Relaxed point defects in CdZn19Sn20N40 (P1)

Each is one defect in a periodic cell, named by the atoms that it adds and removes. Nearby atoms may have rearranged, and its site needn't be the most stable one. Unless it was free, the lattice is the bulk crystal's, which may come from another functional.

One N vacancy (CdN39Sn20Zn19, charge -1), relaxed in r2SCAN:
79
Lattice="8.9385 0.0004 0.0009 -1.2625 10.4163 -0.0079 3.8389 -2.009 11.6623" pbc="T T T"
N 7.025 6.477 0.024
Sn 1.892 5.521 0.189
N 1.429 1.718 0.259
Sn 3.369 0.906 0.488
N 1.265 7.443 0.574
N 4.491 2.667 0.844
Sn 5.092 6.423 0.775
Sn 6.367 1.934 1.211
N 4.45 8.372 1.171
N 7.707 3.499 1.377
Zn 8.327 7.379 1.36
Zn 0.678 2.831 1.769
Zn 2.517 8.354 1.944
N 7.655 9.228 1.874
N 1.921 4.455 1.98
N 3.192 -0.141 2.356
Zn 3.805 3.782 2.356
N 5.119 5.388 2.57
Sn 5.717 9.261 2.552
Sn 7.045 4.714 2.931
N 6.377 0.786 2.953
Sn 1.282 -0.199 3.122
N 8.31 6.324 3.132
N 9.559 1.733 3.507
Sn 1.294 5.667 3.522
Zn 4.457 0.766 3.688
N 2.57 7.276 3.7
N 3.816 2.673 4.087
Zn 4.462 6.587 4.087
Zn 7.669 1.7 4.283
N 5.743 8.181 4.316
N 7.019 3.601 4.692
Zn 7.665 7.531 4.655
Sn 1.898 2.612 4.862
N 8.943 9.134 4.899
N 1.273 4.546 5.277
Sn 1.932 8.485 5.255
Sn 5.085 3.562 5.44
N 4.458 -0.315 5.453
Sn 6.377 -0.98 5.83
N 4.455 5.501 5.822
N 7.672 0.614 6.04
Zn 8.303 4.527 6.022
Zn 9.566 -0.07 6.402
N 7.664 6.438 6.4
N 1.918 1.511 6.632
Zn 2.562 5.458 6.609
Zn 3.825 0.859 7.007
N 1.921 7.368 7.007
N 5.093 2.46 7.204
Sn 5.743 6.352 7.19
Sn 7.03 1.86 7.575
N 5.12 8.309 7.576
N 8.319 3.446 7.768
Sn 8.936 7.303 7.768
N 9.557 -1.173 8.172
Sn 10.228 2.756 8.164
N 2.567 4.347 8.33
Zn 3.216 8.256 8.345
Zn 7.653 -1.076 8.736
Zn 4.462 3.678 8.742
N 3.833 -0.24 8.769
N 5.776 5.207 8.905
N 7.049 0.731 9.334
Zn 7.666 4.617 9.321
Sn 10.827 -0.249 9.517
N 8.963 6.236 9.558
N 10.215 1.676 9.933
Sn 10.927 5.546 9.91
N 3.32 7.08 9.98
Sn 5.121 0.685 10.118
N 4.462 2.61 10.489
Sn 5.319 6.597 10.452
Zn 8.319 1.64 10.724
N 7.657 3.548 11.068
Zn 8.449 7.387 11.125
N 10.693 -1.311 11.282
Zn 11.515 2.564 11.285
Cd 2.616 8.393 11.633

One Cd vacancy (N40Sn20Zn19, charge -1, atomic moments summing to 0.7 μB), relaxed in r2SCAN:
79
Lattice="8.9385 0.0004 0.0009 -1.2625 10.4163 -0.0079 3.8389 -2.009 11.6623" pbc="T T T"
N 7.03 6.48 0.016
Sn 1.906 5.483 0.187
N 1.376 1.752 0.274
Sn 3.206 0.967 0.595
N 1.289 7.42 0.604
N 4.516 2.571 0.803
Sn 5.1 6.439 0.772
Sn 6.444 1.883 1.188
N 4.46 8.369 1.16
N 7.696 3.511 1.369
Zn 8.316 7.404 1.365
Zn 0.654 2.824 1.758
N 7.675 9.216 1.81
Zn 2.57 8.352 1.945
N 1.946 4.448 1.987
Zn 3.843 3.756 2.32
N 3.2 -0.156 2.353
Sn 5.778 9.263 2.488
N 5.124 5.37 2.558
N 6.392 0.775 2.944
Sn 7.055 4.711 2.932
Sn 1.238 -0.211 3.05
N 8.326 6.31 3.13
N 9.567 1.732 3.501
Sn 1.309 5.666 3.524
Zn 4.478 0.754 3.688
N 2.58 7.279 3.705
N 3.831 2.67 4.071
Zn 4.473 6.586 4.084
Zn 7.673 1.689 4.28
N 5.743 8.184 4.293
Zn 7.666 7.548 4.632
N 7.029 3.598 4.688
Sn 1.907 2.611 4.848
N 8.956 9.153 4.87
N 1.286 4.544 5.276
Sn 1.934 8.502 5.251
Sn 5.097 3.555 5.435
N 4.48 -0.308 5.458
Sn 6.403 -0.991 5.831
N 4.468 5.492 5.833
N 7.678 0.619 6.033
Zn 8.314 4.522 6.028
Zn 9.577 -0.073 6.405
N 7.664 6.436 6.39
N 1.926 1.536 6.626
Zn 2.568 5.459 6.622
Zn 3.831 0.877 7.005
N 1.929 7.372 6.997
N 5.112 2.486 7.216
Sn 5.746 6.385 7.187
Sn 7.041 1.827 7.596
N 5.132 8.325 7.587
N 8.313 3.442 7.778
Sn 8.937 7.323 7.753
N 9.573 -1.156 8.147
Sn 10.237 2.765 8.173
Zn 3.22 8.298 8.345
N 2.567 4.374 8.362
N 3.839 -0.217 8.737
Zn 4.47 3.701 8.747
Zn 7.68 -1.19 8.95
N 5.774 5.297 8.962
N 7.038 0.717 9.341
Zn 7.667 4.628 9.328
Sn 10.853 -0.285 9.523
N 8.941 6.237 9.531
N 10.229 1.66 9.927
Sn 10.87 5.598 9.935
N 3.274 7.114 9.922
Sn 5.109 0.647 10.137
N 4.47 2.61 10.477
Sn 5.131 6.537 10.525
Zn 8.325 1.614 10.702
N 6.406 8.144 10.687
N 7.673 3.533 11.069
Zn 8.298 7.442 11.074
N 10.676 -1.337 11.259
Zn 11.519 2.571 11.27

One Zn vacancy (CdN40Sn20Zn18, charge -1, atomic moments summing to 0.8 μB), loosely relaxed in r2SCAN:
79
Lattice="8.9385 0.0004 0.0009 -1.2625 10.4163 -0.0079 3.8389 -2.009 11.6623" pbc="T T T"
N 7.009 6.469 0.014
N 1.365 1.735 0.227
Sn 1.881 5.502 0.194
N 1.14 7.354 0.515
Sn 3.233 0.956 0.623
N 4.475 2.606 0.791
Sn 5.069 6.429 0.779
N 4.646 8.408 1.041
Sn 6.378 1.924 1.193
N 7.687 3.51 1.367
Zn 8.304 7.369 1.381
Zn 0.651 2.837 1.772
N 7.659 9.227 1.884
N 1.924 4.436 1.979
Zn 3.821 3.766 2.34
N 3.169 0.027 2.429
N 5.12 5.365 2.56
Sn 5.702 9.257 2.558
N 6.384 0.796 2.944
Sn 7.052 4.718 2.937
Sn 1.284 -0.224 3.139
N 8.318 6.316 3.14
N 9.55 1.727 3.501
Sn 1.333 5.706 3.509
Zn 4.483 0.76 3.723
N 2.629 7.215 3.783
N 3.837 2.684 4.09
Zn 4.472 6.579 4.089
Zn 7.672 1.697 4.28
N 5.759 8.179 4.323
N 7.031 3.6 4.69
Zn 7.677 7.532 4.656
Sn 1.904 2.617 4.84
N 8.969 9.125 4.907
Sn 1.975 8.469 5.218
N 1.279 4.537 5.261
N 4.49 -0.315 5.472
Sn 5.104 3.562 5.451
N 4.488 5.49 5.847
Sn 6.406 -0.99 5.857
N 7.688 0.618 6.026
Zn 8.326 4.53 6.017
Zn 9.58 -0.077 6.412
N 7.679 6.437 6.4
N 1.932 1.526 6.619
Zn 2.566 5.478 6.58
Zn 3.834 0.864 7
N 1.933 7.38 7.007
N 5.122 2.47 7.22
Sn 5.762 6.386 7.188
Sn 7.059 1.836 7.58
N 5.135 8.32 7.598
N 8.325 3.449 7.769
Sn 8.954 7.331 7.753
Sn 10.249 2.778 8.146
N 9.554 -1.157 8.154
N 2.589 4.371 8.328
Zn 3.22 8.275 8.319
Zn 4.491 3.704 8.741
N 3.825 -0.235 8.751
N 5.799 5.29 8.942
Zn 7.664 -1.191 8.959
N 7.049 0.727 9.331
Zn 7.681 4.629 9.325
Sn 10.819 -0.238 9.493
N 8.962 6.243 9.529
N 10.215 1.692 9.914
Sn 10.888 5.555 9.906
N 3.268 7.116 9.973
Sn 5.117 0.689 10.076
N 4.46 2.6 10.467
Sn 5.16 6.487 10.52
Zn 8.316 1.644 10.693
N 6.388 8.148 10.687
N 7.648 3.541 11.068
Zn 8.272 7.459 11.05
N 10.7 -1.286 11.259
Zn 11.516 2.575 11.269
Cd 11.499 8.388 11.653

One Sn vacancy (CdN40Sn19Zn19, charge -4), relaxed in r2SCAN:
79
Lattice="8.9385 0.0004 0.0009 -1.2625 10.4163 -0.0079 3.8389 -2.009 11.6623" pbc="T T T"
N 7.024 6.507 0.011
N 1.373 1.871 0.083
Sn 1.914 5.5 0.221
Sn 3.192 1.041 0.559
N 1.29 7.446 0.586
N 4.478 2.634 0.776
Sn 5.116 6.428 0.8
Sn 6.36 1.939 1.216
N 4.485 8.377 1.153
N 7.643 3.529 1.408
Zn 8.323 7.36 1.378
Zn 0.633 2.848 1.728
N 7.692 9.248 1.818
Zn 2.568 8.362 1.918
N 1.921 4.457 1.992
N 3.197 -0.169 2.27
Zn 3.834 3.746 2.435
Sn 5.752 9.268 2.527
N 5.115 5.372 2.553
N 6.382 0.767 2.921
Sn 1.304 -0.188 3.113
Sn 6.988 4.633 3.114
N 8.286 6.304 3.116
N 9.56 1.715 3.462
Sn 1.271 5.648 3.542
N 2.553 7.272 3.646
Zn 4.487 0.802 3.724
N 3.798 2.574 3.972
Zn 4.466 6.522 4.11
Zn 7.665 1.726 4.274
N 5.77 8.192 4.284
Zn 7.674 7.523 4.64
Sn 2.001 2.631 4.799
N 7.192 3.544 4.763
N 8.978 9.126 4.873
Sn 1.96 8.433 5.249
N 1.322 4.547 5.287
N 4.488 -0.372 5.434
N 4.387 5.653 5.824
Sn 5.149 9.393 5.852
N 7.683 0.591 6
Zn 8.327 4.512 6.015
Zn 9.568 -0.07 6.391
N 7.682 6.446 6.396
N 1.911 1.515 6.594
Zn 2.64 5.421 6.58
Zn 3.815 0.84 6.941
N 1.896 7.35 7.009
Sn 5.72 6.323 7.099
Sn 7.04 1.872 7.504
N 5.162 8.318 7.621
N 5.062 2.085 7.82
N 8.345 3.457 7.792
Sn 8.921 7.334 7.757
N 9.558 -1.149 8.148
Sn 10.256 2.75 8.133
N 2.566 4.363 8.345
Zn 3.234 8.242 8.295
Zn 4.476 3.735 8.721
N 3.782 -0.334 8.765
Zn 7.668 -1.174 8.946
N 5.808 5.294 8.928
N 7.175 0.736 9.311
Zn 7.679 4.625 9.321
Sn 10.816 -0.255 9.511
N 8.951 6.262 9.548
Sn 5.139 0.886 9.8
N 10.261 1.695 9.927
Sn 10.872 5.556 9.894
N 3.268 7.093 9.982
Sn 5.174 6.508 10.469
N 4.425 2.705 10.562
Zn 8.333 1.651 10.672
N 6.393 8.152 10.689
N 7.675 3.568 11.082
Zn 8.276 7.462 11.083
N 10.693 -1.296 11.291
Zn 11.512 2.574 11.334
Cd 3.882 -1.919 11.608

One Sn vacancy (CdN40Sn19Zn19, charge -3, atomic moments summing to 0.7 μB), loosely relaxed in r2SCAN:
79
Lattice="8.9385 0.0004 0.0009 -1.2625 10.4163 -0.0079 3.8389 -2.009 11.6623" pbc="T T T"
N 7.022 6.511 0.019
N 1.372 1.866 0.096
Sn 1.913 5.507 0.219
Sn 3.193 1.038 0.537
N 1.292 7.453 0.598
N 4.478 2.628 0.799
Sn 5.108 6.442 0.786
Sn 6.373 1.941 1.209
N 4.482 8.387 1.153
N 7.653 3.533 1.396
Zn 8.322 7.375 1.372
Zn 0.635 2.863 1.715
N 7.69 9.264 1.819
Zn 2.572 8.368 1.923
N 1.933 4.461 2.001
N 3.204 -0.143 2.283
Zn 3.85 3.79 2.4
N 5.128 5.381 2.548
Sn 5.752 9.262 2.526
N 6.409 0.775 2.923
Sn 1.302 -0.197 3.114
Sn 7.01 4.661 3.07
N 8.295 6.321 3.115
N 9.605 1.738 3.47
Sn 1.278 5.665 3.539
Zn 4.514 0.748 3.708
N 2.561 7.281 3.653
N 3.744 2.53 3.893
Zn 4.477 6.522 4.116
Zn 7.672 1.721 4.28
N 5.771 8.192 4.285
Zn 7.673 7.529 4.645
N 7.2 3.544 4.724
Sn 1.935 2.651 4.859
N 8.982 9.133 4.876
N 1.299 4.561 5.291
Sn 1.965 8.439 5.258
N 4.496 -0.364 5.437
N 4.38 5.608 5.807
Sn 5.157 9.388 5.857
N 7.69 0.595 6.003
Zn 8.295 4.516 6.023
Zn 9.571 -0.07 6.401
N 7.671 6.445 6.395
N 1.925 1.52 6.61
Zn 2.637 5.428 6.594
Zn 3.826 0.822 6.964
N 1.892 7.348 7.004
Sn 5.707 6.309 7.091
Sn 7.048 1.854 7.53
N 5.159 8.305 7.616
N 5.061 2.081 7.814
N 8.341 3.447 7.787
Sn 8.918 7.331 7.756
N 9.557 -1.151 8.148
Sn 10.254 2.756 8.159
Zn 3.23 8.228 8.299
N 2.565 4.361 8.351
Zn 4.479 3.729 8.708
N 3.785 -0.349 8.781
Zn 7.668 -1.184 8.947
N 5.807 5.292 8.924
N 7.169 0.718 9.334
Zn 7.675 4.625 9.316
Sn 10.814 -0.259 9.511
N 8.951 6.256 9.543
Sn 5.127 0.883 9.807
N 10.244 1.685 9.935
Sn 10.871 5.557 9.897
N 3.271 7.088 9.989
Sn 5.174 6.499 10.469
N 4.422 2.706 10.564
Zn 8.318 1.65 10.684
N 6.397 8.142 10.689
N 7.67 3.57 11.081
Zn 8.283 7.462 11.073
N 10.687 -1.295 11.291
Zn 11.504 2.579 11.32
Cd 3.878 -1.916 11.594

One interstitial N atom (CdN41Sn20Zn19, charge +1), loosely relaxed in r2SCAN:
81
Lattice="8.9385 0.0004 0.0009 -1.2625 10.4163 -0.0079 3.8389 -2.009 11.6623" pbc="T T T"
N 7.039 6.464 0.021
N 1.378 1.722 0.238
Sn 1.916 5.486 0.164
Sn 3.238 0.928 0.593
N 1.289 7.419 0.556
Sn 5.102 6.416 0.734
N 4.471 2.563 0.781
Sn 6.384 1.94 1.188
N 4.444 8.343 1.152
Zn 8.339 7.353 1.334
N 7.708 3.502 1.371
Zn 0.658 2.82 1.768
N 1.95 4.411 1.94
Zn 2.542 8.305 1.921
N 7.668 9.185 1.888
N 3.196 -0.2 2.35
Zn 3.808 3.692 2.306
Sn 5.704 9.336 2.408
N 5.115 5.282 2.471
N 6.376 0.811 2.942
Sn 7.046 4.698 2.931
Sn 1.281 -0.242 3.144
N 8.367 6.273 3.079
N 9.578 1.695 3.501
Sn 1.331 5.594 3.491
Zn 4.46 0.74 3.68
N 2.603 7.225 3.691
Zn 4.294 6.188 4.013
N 3.829 2.634 4.064
Zn 7.688 1.701 4.28
N 5.604 8.518 4.407
N 7.04 3.598 4.691
N 5.904 7.332 4.741
Zn 7.995 7.339 4.702
Sn 1.918 2.577 4.861
N 8.98 9.077 4.902
N 1.296 4.507 5.251
Sn 1.987 8.44 5.269
Sn 5.114 3.467 5.444
N 4.397 -0.277 5.469
N 4.413 5.37 5.837
Zn 8.353 4.47 6.031
Sn 6.286 -0.748 6.086
N 7.717 0.695 6.071
Zn 9.579 -0.111 6.429
N 7.779 6.379 6.437
N 1.909 1.505 6.639
Zn 2.547 5.403 6.63
Sn 5.765 6.445 7.005
N 1.965 7.331 7.011
Zn 3.777 0.87 7.064
N 5.128 2.426 7.231
N 5.125 8.338 7.624
Sn 7.083 1.89 7.651
N 8.361 3.468 7.794
Sn 8.989 7.309 7.809
N 9.578 -1.181 8.161
Sn 10.252 2.741 8.188
N 2.586 4.332 8.349
Zn 3.222 8.235 8.359
Zn 4.499 3.72 8.708
N 3.832 -0.263 8.78
N 5.802 5.32 8.82
Zn 7.694 -1.197 8.969
N 7.058 0.713 9.349
Zn 7.665 4.657 9.291
Sn 10.827 -0.275 9.528
N 8.979 6.231 9.572
N 10.227 1.655 9.949
Sn 10.896 5.526 9.908
N 3.276 7.076 9.996
Sn 5.125 0.692 10.086
Sn 5.19 6.474 10.42
N 4.476 2.622 10.458
Zn 8.322 1.632 10.7
N 6.402 8.12 10.678
N 7.667 3.545 11.032
Zn 8.276 7.437 11.059
N 10.713 -1.329 11.3
Zn 11.535 2.559 11.273
Cd 2.598 8.381 11.637

One interstitial N atom (CdN41Sn20Zn19, charge +3), loosely relaxed in r2SCAN:
81
Lattice="8.9385 0.0004 0.0009 -1.2625 10.4163 -0.0079 3.8389 -2.009 11.6623" pbc="T T T"
Cd 8.878 0.006 0.018
N 7.051 6.466 0.002
N 1.377 1.702 0.232
Sn 1.913 5.476 0.165
Sn 3.27 1.042 0.637
N 1.292 7.411 0.61
N 4.524 2.632 0.801
Sn 5.13 6.443 0.785
Sn 6.407 1.891 1.207
N 4.478 8.366 1.172
N 7.698 3.486 1.36
Zn 8.306 7.337 1.382
Zn 0.652 2.842 1.753
N 1.944 4.438 1.94
N 7.674 9.194 1.867
Zn 2.597 8.35 1.969
N 3.202 -0.168 2.316
Zn 3.839 3.783 2.327
N 5.139 5.363 2.538
Sn 5.737 9.222 2.568
Sn 7.06 4.696 2.916
N 6.396 0.753 2.955
Sn 1.286 -0.207 3.112
N 8.335 6.292 3.105
N 9.584 1.728 3.463
Sn 1.311 5.637 3.499
Zn 4.465 0.768 3.663
N 2.559 7.264 3.675
N 3.834 2.666 4.04
Zn 4.402 6.552 3.97
Zn 7.706 1.715 4.242
N 5.751 8.139 4.393
Zn 7.772 7.558 4.556
N 7.035 3.599 4.672
Sn 1.918 2.606 4.822
N 8.976 9.134 4.872
N 1.295 4.531 5.249
Sn 1.95 8.464 5.241
N 4.434 -0.3 5.406
Sn 5.107 3.534 5.394
Sn 6.37 -0.839 5.781
N 4.426 5.462 5.771
N 7.718 0.67 6.003
Zn 8.33 4.509 5.969
Zn 9.569 -0.108 6.388
N 7.737 6.425 6.353
N 1.926 1.49 6.576
Zn 2.553 5.454 6.585
Sn 5.756 6.728 6.598
Zn 3.787 0.804 6.962
N 1.94 7.351 6.992
N 5.115 2.417 7.152
N 5.12 8.42 7.522
Sn 7.062 1.83 7.575
N 8.336 3.442 7.726
Sn 8.959 7.321 7.759
N 9.562 -1.176 8.137
Sn 10.23 2.705 8.094
N 2.565 4.326 8.302
Zn 3.222 8.302 8.262
N 3.825 -0.236 8.745
Zn 4.174 3.261 8.656
N 5.751 5.603 8.781
Zn 7.683 -1.177 8.903
N 5.993 4.485 8.889
N 7.057 0.731 9.327
Zn 8.118 4.451 9.401
Sn 10.817 -0.265 9.495
N 8.994 6.226 9.541
N 10.222 1.676 9.892
Sn 10.929 5.519 9.893
N 3.263 7.117 9.925
Sn 5.136 0.641 10.082
N 4.452 2.575 10.487
Zn 8.339 1.6 10.685
N 6.429 8.201 10.687
Sn 5.033 6.766 10.788
N 7.694 3.53 11.085
Zn 8.299 7.425 11.086
N 10.685 -1.319 11.256
Zn 11.478 2.526 11.283

One interstitial N atom (CdN41Sn20Zn19, charge -1), loosely relaxed in r2SCAN:
81
Lattice="8.9385 0.0004 0.0009 -1.2625 10.4163 -0.0079 3.8389 -2.009 11.6623" pbc="T T T"
N 1.379 1.9 0.044
N 7.038 6.517 0.038
Sn 1.949 5.534 0.248
Sn 3.186 1.071 0.525
N 1.319 7.481 0.633
N 4.482 2.654 0.79
Sn 5.115 6.47 0.785
Sn 6.366 1.947 1.209
N 4.475 8.404 1.173
N 7.691 3.517 1.372
Zn 8.347 7.425 1.361
Zn 0.682 2.878 1.662
N 7.679 9.29 1.814
Zn 2.578 8.42 1.943
N 1.971 4.46 2.016
N 3.195 -0.079 2.295
Zn 3.857 3.792 2.349
Sn 5.749 9.295 2.528
N 5.156 5.391 2.562
N 6.381 0.81 2.946
Sn 7.099 4.751 2.914
Sn 1.29 -0.182 3.102
N 8.356 6.361 3.115
N 9.598 1.768 3.424
Sn 1.332 5.688 3.527
Zn 4.47 0.774 3.685
N 2.611 7.295 3.668
N 3.859 2.681 4.086
Zn 4.501 6.614 4.069
Zn 7.708 1.717 4.234
N 5.768 8.211 4.297
N 7.115 3.637 4.652
Zn 7.673 7.538 4.65
Sn 1.919 2.625 4.823
N 8.982 9.121 4.847
Sn 1.957 8.459 5.237
N 1.332 4.562 5.261
N 4.472 -0.336 5.417
Sn 5.177 3.599 5.38
Sn 6.398 -0.974 5.848
N 4.499 5.522 5.793
N 7.725 0.591 5.943
Zn 8.38 4.537 6.04
Zn 9.568 -0.131 6.376
N 7.687 6.436 6.391
N 1.839 1.492 6.553
Zn 2.613 5.47 6.591
Zn 3.633 0.604 6.99
N 1.926 7.348 6.977
N 5.579 2.809 7.206
Sn 5.767 6.367 7.184
Sn 7.333 1.851 7.539
N 5.121 8.309 7.573
N 8.532 3.496 7.797
Sn 8.948 7.327 7.763
N 4.55 2.03 7.903
N 9.529 -1.168 8.132
Sn 10.446 2.768 8.151
Zn 3.225 8.217 8.333
N 2.617 4.469 8.354
N 3.72 -0.418 8.812
Zn 7.641 -1.178 8.931
Zn 4.447 3.823 8.913
N 5.837 5.332 8.979
N 7.125 0.762 9.283
Zn 7.722 4.623 9.307
Sn 10.761 -0.283 9.537
N 8.954 6.283 9.559
Sn 5.069 0.91 9.765
N 10.27 1.692 9.922
Sn 10.87 5.595 9.931
N 3.289 7.105 10.018
Sn 5.189 6.54 10.519
N 4.459 2.729 10.629
Zn 8.341 1.679 10.669
N 6.4 8.189 10.682
N 7.693 3.58 11.08
Zn 8.266 7.465 11.087
N 10.67 -1.303 11.318
Zn 11.519 2.59 11.304
Cd 3.873 -1.879 11.59

One interstitial N atom (CdN41Sn20Zn19, charge -3), loosely relaxed in r2SCAN:
81
Lattice="8.9385 0.0004 0.0009 -1.2625 10.4163 -0.0079 3.8389 -2.009 11.6623" pbc="T T T"
N 7.061 6.442 0.012
Sn 1.926 5.513 0.184
N 1.632 1.67 0.353
Sn 3.482 0.946 0.586
N 1.276 7.444 0.612
N 4.663 2.634 0.807
Sn 5.146 6.371 0.794
Sn 6.659 1.976 1.037
N 4.464 8.275 1.2
Zn 8.312 7.365 1.372
Zn 0.685 2.857 1.715
N 7.747 3.677 1.654
N 7.692 9.244 1.827
N 1.994 4.479 1.986
Zn 2.577 8.318 1.952
Zn 3.897 3.753 2.308
N 3.293 -0.181 2.36
Sn 5.733 9.298 2.479
N 5.111 5.402 2.625
N 6.459 0.837 2.876
Sn 1.328 -0.169 3.053
Sn 7.034 4.81 3.103
N 8.336 6.416 3.194
N 9.582 1.738 3.48
Sn 1.301 5.677 3.514
Zn 4.562 0.786 3.652
N 2.569 7.286 3.723
N 3.848 2.677 4.065
Zn 4.462 6.634 4.094
Zn 7.677 1.722 4.266
N 5.759 8.225 4.285
Zn 7.682 7.624 4.679
Sn 1.916 2.622 4.819
N 7.013 3.611 4.79
N 8.973 9.21 4.866
N 1.275 4.546 5.256
Sn 1.939 8.527 5.253
N 4.5 -0.294 5.403
Sn 5.076 3.562 5.465
Sn 6.407 -0.965 5.837
N 4.464 5.514 5.829
N 7.671 0.645 6.039
Zn 8.31 4.541 6.062
Zn 9.574 -0.051 6.437
N 7.68 6.469 6.396
N 1.924 1.549 6.576
Zn 2.555 5.474 6.597
Zn 3.82 0.859 6.989
N 1.902 7.362 6.967
N 5.077 2.479 7.212
Sn 5.76 6.396 7.176
Sn 6.991 1.802 7.639
N 5.128 8.317 7.561
N 8.258 3.433 7.743
Sn 8.932 7.364 7.79
Sn 10.187 2.756 8.118
N 9.562 -1.127 8.17
N 2.551 4.353 8.297
Zn 3.211 8.285 8.291
N 3.839 -0.278 8.61
Zn 4.46 3.705 8.725
N 5.769 5.297 8.929
Zn 7.657 -1.177 8.958
Zn 7.645 4.578 9.308
N 6.928 0.692 9.377
N 8.934 6.147 9.476
Sn 10.87 -0.267 9.636
N 10.065 1.701 9.818
Sn 10.853 5.507 9.895
N 3.197 7.096 9.957
Sn 4.931 0.634 10.217
N 4.542 2.713 10.445
Sn 5.081 6.496 10.484
N 6.358 8.064 10.633
Zn 8.262 1.607 10.669
Zn 8.163 7.209 11.045
N 7.686 3.554 11.083
N 12.028 0.405 11.211
N 10.413 -1.605 11.28
Zn 11.561 2.425 11.285
Cd 12.711 -1.917 11.609

One interstitial N atom (CdN41Sn20Zn19, charge +2, atomic moments summing to 0.7 μB), loosely relaxed in r2SCAN:
81
Lattice="8.9385 0.0004 0.0009 -1.2625 10.4163 -0.0079 3.8389 -2.009 11.6623" pbc="T T T"
Cd 8.883 0.006 0.009
N 7.053 6.469 0.002
Sn 1.917 5.489 0.138
N 1.376 1.707 0.228
Sn 3.264 1.03 0.633
N 1.293 7.419 0.589
N 4.514 2.629 0.803
Sn 5.131 6.442 0.788
Sn 6.401 1.902 1.199
N 4.477 8.37 1.158
N 7.696 3.492 1.361
Zn 8.318 7.343 1.377
Zn 0.656 2.848 1.744
N 1.944 4.447 1.923
N 7.673 9.201 1.859
Zn 2.589 8.347 1.954
N 3.2 -0.168 2.322
Zn 3.837 3.791 2.321
N 5.14 5.371 2.55
Sn 5.732 9.241 2.551
N 6.389 0.768 2.942
Sn 7.062 4.701 2.921
Sn 1.283 -0.211 3.112
N 8.333 6.301 3.111
N 9.578 1.726 3.455
Sn 1.314 5.641 3.484
Zn 4.465 0.766 3.668
N 2.571 7.26 3.669
N 3.832 2.67 4.038
Zn 4.438 6.578 4.008
Zn 7.698 1.711 4.242
N 5.751 8.161 4.35
Zn 7.722 7.546 4.585
N 7.039 3.597 4.673
Sn 1.914 2.599 4.813
N 8.968 9.123 4.868
N 1.295 4.529 5.239
Sn 1.946 8.46 5.231
N 4.446 -0.32 5.402
Sn 5.109 3.536 5.395
Sn 6.383 -0.876 5.785
N 4.438 5.464 5.778
N 7.713 0.657 5.997
Zn 8.331 4.516 5.973
Zn 9.569 -0.108 6.383
N 7.719 6.426 6.36
N 1.933 1.488 6.572
Zn 2.558 5.439 6.581
Sn 5.746 6.617 6.801
Zn 3.807 0.802 6.951
N 1.941 7.342 6.982
N 5.107 2.397 7.135
N 5.118 8.411 7.532
Sn 7.055 1.83 7.56
N 8.35 3.43 7.723
Sn 8.961 7.312 7.751
N 9.565 -1.18 8.132
Sn 10.245 2.702 8.099
N 2.581 4.32 8.307
Zn 3.216 8.297 8.267
N 3.824 -0.24 8.738
Zn 4.232 3.294 8.654
Zn 7.684 -1.169 8.906
N 5.734 5.689 8.857
N 5.976 4.521 8.965
N 7.056 0.74 9.32
Zn 8.063 4.45 9.39
Sn 10.819 -0.266 9.488
N 8.986 6.214 9.532
N 10.225 1.67 9.893
Sn 10.925 5.523 9.89
N 3.245 7.127 9.935
Sn 5.133 0.641 10.074
N 4.445 2.562 10.486
Zn 8.341 1.598 10.685
Sn 5.065 6.733 10.71
N 6.429 8.219 10.69
N 7.711 3.52 11.093
Zn 8.295 7.428 11.073
N 10.682 -1.312 11.253
Zn 11.485 2.531 11.28

One interstitial Cd atom (Cd2N40Sn20Zn19, charge +2), relaxed in r2SCAN:
81
Lattice="8.9385 0.0004 0.0009 -1.2625 10.4163 -0.0079 3.8389 -2.009 11.6623" pbc="T T T"
N 7.046 6.543 0.011
Sn 1.88 5.622 0.236
N 1.295 1.783 0.251
N 1.243 7.549 0.603
Sn 3.065 0.932 0.784
N 4.468 2.487 0.803
Sn 5.14 6.577 0.83
N 4.455 8.486 1.206
Sn 6.437 1.972 1.282
N 7.688 3.585 1.371
Zn 8.31 7.451 1.382
Zn 0.64 2.921 1.789
N 7.642 9.308 1.86
N 1.939 4.499 1.975
Zn 2.547 8.371 1.964
Zn 3.83 3.829 2.322
N 3.148 -0.173 2.48
N 5.127 5.406 2.536
Sn 5.722 9.316 2.58
N 6.394 0.839 2.994
Sn 7.059 4.784 2.95
N 8.335 6.378 3.124
Sn 1.206 -0.188 3.211
N 9.569 1.781 3.496
Sn 1.308 5.702 3.541
Zn 4.473 0.811 3.722
N 2.585 7.305 3.699
N 3.846 2.714 4.04
Zn 4.463 6.601 4.073
Zn 7.696 1.766 4.305
N 5.762 8.186 4.298
N 7.05 3.657 4.693
Zn 7.674 7.543 4.666
Sn 1.932 2.656 4.829
N 8.935 9.144 4.948
Sn 1.948 8.527 5.241
N 1.304 4.575 5.282
N 4.479 -0.277 5.434
Sn 5.112 3.583 5.415
Sn 6.39 -0.951 5.781
N 4.472 5.506 5.79
N 7.693 0.635 6.021
Zn 8.343 4.56 6.028
Zn 9.579 -0.016 6.419
N 7.695 6.461 6.403
N 1.971 1.552 6.597
Zn 2.597 5.524 6.588
Zn 3.899 0.937 6.947
N 1.925 7.417 6.986
Sn 5.764 6.368 7.12
N 5.153 2.529 7.212
Sn 7.086 1.885 7.544
N 5.078 8.278 7.466
Sn 8.953 7.377 7.75
N 8.358 3.482 7.805
Sn 10.315 2.853 8.084
N 9.583 -1.086 8.207
N 2.634 4.442 8.318
Zn 3.234 8.268 8.285
Zn 7.545 -1.205 8.619
N 4.024 -0.193 8.693
Zn 4.515 3.752 8.73
N 5.798 5.355 8.923
N 7.107 0.678 9.281
Zn 7.689 4.753 9.283
Sn 11.058 -0.153 9.358
N 8.987 6.32 9.533
N 10.45 1.749 9.832
Sn 10.899 5.597 9.885
N 3.255 7.179 9.976
Sn 5.202 0.76 10.108
Zn 8.717 -0.535 10.542
N 4.548 2.684 10.479
Sn 5.147 6.559 10.463
Cd 8.415 2.006 10.682
N 6.361 8.213 10.768
N 7.601 3.909 11.134
Zn 8.306 7.392 11.092
N 10.59 -1.148 11.183
Zn 11.591 2.643 11.278
Cd 12.697 -1.981 11.631
